Relaxed surfaces of Pt2Ga3 (P-3m1)

Miller indices refer to the conventional cell with roughly a = 4.2 Å, c = 5.2 Å. A slab's termination, or an adsorbate's site, needn't be the most stable one. Unless it was free, the lattice is the bulk crystal's, which may come from another functional.

A (11-20) slab with H added as an adsorbate (12 Ga, 1 H and 8 Pt atoms), relaxed in RPBE with the first 10 atoms held:
21
Lattice="5.3453 0 0 0 7.5066 0 0 0 20.7209" pbc="T T F"
Ga 0 3.753 5.706
Ga 3.471 1.159 5.839
Ga 1.874 6.348 5.839
Pt 0.855 1.32 5.946
Pt 4.49 6.187 5.946
Ga 0 0 7.99
Ga 1.906 2.517 7.979
Ga 3.439 4.99 7.979
Pt 4.423 2.539 8.136
Pt 0.922 4.967 8.136
Pt 0.91 1.238 10.086
Pt 4.467 6.267 10.138
Ga 3.437 1.25 10.241
Ga 0.022 3.754 10.248
Ga 1.912 6.306 10.24
Pt 4.409 2.487 12.303
Ga 3.408 4.931 12.32
Ga 1.794 2.591 12.417
Pt 0.761 5.189 12.403
Ga 5.247 0.079 12.501
H 1.167 5.222 13.95

A (11-20) slab with H added as an adsorbate (12 Ga, 1 H and 8 Pt atoms), relaxed in RPBE with the first 10 atoms held:
21
Lattice="5.3453 0 0 0 7.5066 0 0 0 20.7209" pbc="T T F"
Ga 0 3.753 5.706
Ga 3.471 1.159 5.839
Ga 1.874 6.348 5.839
Pt 0.855 1.32 5.946
Pt 4.49 6.187 5.946
Ga 0 0 7.99
Ga 1.906 2.517 7.979
Ga 3.439 4.99 7.979
Pt 4.423 2.539 8.136
Pt 0.922 4.967 8.136
Pt 0.916 1.249 10.137
Pt 4.429 6.258 10.137
Ga 3.481 1.214 10.244
Ga 0 3.753 10.228
Ga 1.865 6.293 10.244
Ga 1.993 2.488 12.325
Ga 3.352 5.018 12.325
Pt 4.606 2.471 12.383
Pt 0.739 5.036 12.383
Ga 0 0 12.565
H 0 3.753 13.462

A (11-20) slab with CO added as an adsorbate (1 C, 12 Ga, 1 O and 8 Pt atoms), relaxed in RPBE with the first 10 atoms held:
22
Lattice="5.3453 0 0 0 7.5066 0 0 0 20.7209" pbc="T T F"
Ga 0 3.753 5.706
Ga 3.471 1.159 5.839
Ga 1.874 6.348 5.839
Pt 0.855 1.32 5.946
Pt 4.49 6.187 5.946
Ga 0 0 7.99
Ga 1.906 2.517 7.979
Ga 3.439 4.99 7.979
Pt 4.423 2.539 8.136
Pt 0.922 4.967 8.136
Pt 4.427 6.269 10.085
Ga 3.445 1.215 10.232
Ga 1.903 6.241 10.229
Pt 0.858 1.239 10.252
Ga 5.282 3.732 10.263
Ga 1.997 2.602 12.231
Pt 0.938 4.987 12.298
Ga 3.545 4.992 12.422
Ga 0.104 7.383 12.432
Pt 4.636 2.335 12.636
C 4.483 2.285 14.524
O 4.339 2.264 15.673

A (11-20) slab with CO added as an adsorbate (1 C, 12 Ga, 1 O and 8 Pt atoms), relaxed in RPBE with the first 10 atoms held:
22
Lattice="5.3453 0 0 0 7.5066 0 0 0 20.7209" pbc="T T F"
Ga 0 3.753 5.706
Ga 3.471 1.159 5.839
Ga 1.874 6.348 5.839
Pt 0.855 1.32 5.946
Pt 4.49 6.187 5.946
Ga 0 0 7.99
Ga 1.906 2.517 7.979
Ga 3.439 4.99 7.979
Pt 4.423 2.539 8.136
Pt 0.922 4.967 8.136
Ga 3.511 1.193 10.192
Pt 0.919 1.265 10.185
Pt 4.427 6.244 10.185
Ga 1.835 6.316 10.189
Ga 0.001 3.754 10.26
Ga 2.125 2.387 12.321
Ga 3.221 5.127 12.319
Pt 4.738 2.442 12.516
Pt 0.608 5.062 12.517
Ga 0.001 0 12.669
C 5.339 3.752 14.042
O 5.335 3.755 15.22

A (11-20) slab (12 Ga and 8 Pt atoms), relaxed in RPBE with the first 10 atoms held:
20
Lattice="5.3453 0 0 0 7.5066 0 0 0 20.7209" pbc="T T F"
Ga 0 3.753 5.706
Ga 3.471 1.159 5.839
Ga 1.874 6.348 5.839
Pt 0.855 1.32 5.946
Pt 4.49 6.187 5.946
Ga 0 0 7.99
Ga 1.906 2.517 7.979
Ga 3.439 4.99 7.979
Pt 4.423 2.539 8.136
Pt 0.922 4.967 8.136
Pt 0.914 1.224 10.088
Pt 4.43 6.293 10.088
Ga 5.338 3.756 10.231
Ga 3.434 1.232 10.257
Ga 1.906 6.271 10.256
Pt 4.489 2.444 12.281
Pt 0.846 5.064 12.282
Ga 1.876 2.59 12.38
Ga 3.461 4.919 12.4
Ga 5.325 7.505 12.517
